Relaxed structures: Fm-3m Au(110) on Cmcm Sr2Ta2O7(010)

2 cells of Au(110) on 1 of Sr2Ta2O7(010), with [001] along [100]; the film is strained by −2.2% and −3.8% in the plane and +5.1% along its normal. The learned potential PET-MAD placed the film on the substrate, for up to three pairs of terminations. DFT then relaxed up to 6 Å on each side of the interface, with the rest of the substrate held and the rest of the film rigid, and the same atoms of each slab alone.

The interface (Au16O28Sr8Ta8), relaxed in r2SCAN+rVV10:
60
Lattice="3.9549 0 0 0 5.6893 0 0 0 51.2" pbc="T T F"
O 1.979 2.858 6.677
O 1.978 5.657 6.689
Sr 0 4.257 7.182
Ta 1.979 1.418 7.795
O 0 1.422 8.159
O 1.977 0.03 9.526
O 1.975 2.824 9.517
Ta 1.982 4.268 10.749
Sr 0.005 1.424 10.762
O 0 4.267 10.958
O 1.977 0 12.239
O 1.977 2.845 12.239
O 0 1.422 13.521
Ta 1.977 1.422 13.736
Sr 0 4.267 13.694
O 1.977 2.893 14.944
O 1.977 5.641 14.944
O 0 4.267 16.304
Ta 1.977 4.267 16.59
O 1.977 2.907 17.862
O 1.977 5.627 17.862
Sr 0 1.422 18.028
Sr 1.977 4.267 20.044
O 0 0.062 20.21
O 0 2.783 20.21
Ta 0 1.422 21.481
O 1.977 1.422 21.768
O 0 0.048 23.127
O 0 2.796 23.127
Ta 0 4.267 24.335
Sr 1.977 1.422 24.377
O 1.977 4.267 24.551
O 0 0 25.832
O 0 2.845 25.832
O 1.978 1.423 27.12
Ta 0.001 1.423 27.328
Sr 1.979 4.268 27.292
O 0.001 2.889 28.539
O 0.001 5.64 28.533
O 1.979 4.267 29.911
Ta 0.002 4.273 30.204
Sr 1.979 1.433 31.427
O 0.001 2.868 31.408
O 0.001 5.687 31.395
Au 0.01 0.004 33.937
Au 0.01 2.868 33.936
Au 1.987 1.436 35.317
Au 1.987 4.281 35.342
Au 0.01 0.017 36.904
Au 0.01 2.856 36.903
Au 1.987 1.437 38.41
Au 1.987 4.281 38.411
Au 0.01 0.015 39.95
Au 0.01 2.859 39.95
Au 1.987 1.439 41.47
Au 1.987 4.284 41.47
Au 0.011 0.014 43.075
Au 0.011 2.859 43.075
Au 1.99 1.436 44.482
Au 1.99 4.281 44.482

The strained slab of Fm-3m Au(110) alone (Au16), relaxed in r2SCAN+rVV10:
16
Lattice="3.9549 0 0 0 5.6893 0 0 0 24" pbc="T T F"
Au 0.013 0.016 6.693
Au 0.013 2.86 6.693
Au 1.989 1.438 8.101
Au 1.989 4.282 8.101
Au 0.011 0.015 9.704
Au 0.011 2.86 9.704
Au 1.988 1.438 11.226
Au 1.988 4.283 11.226
Au 0.011 0.015 12.776
Au 0.011 2.86 12.776
Au 1.988 1.44 14.296
Au 1.988 4.284 14.296
Au 0.011 0.015 15.9
Au 0.011 2.859 15.9
Au 1.991 1.436 17.307
Au 1.991 4.281 17.307
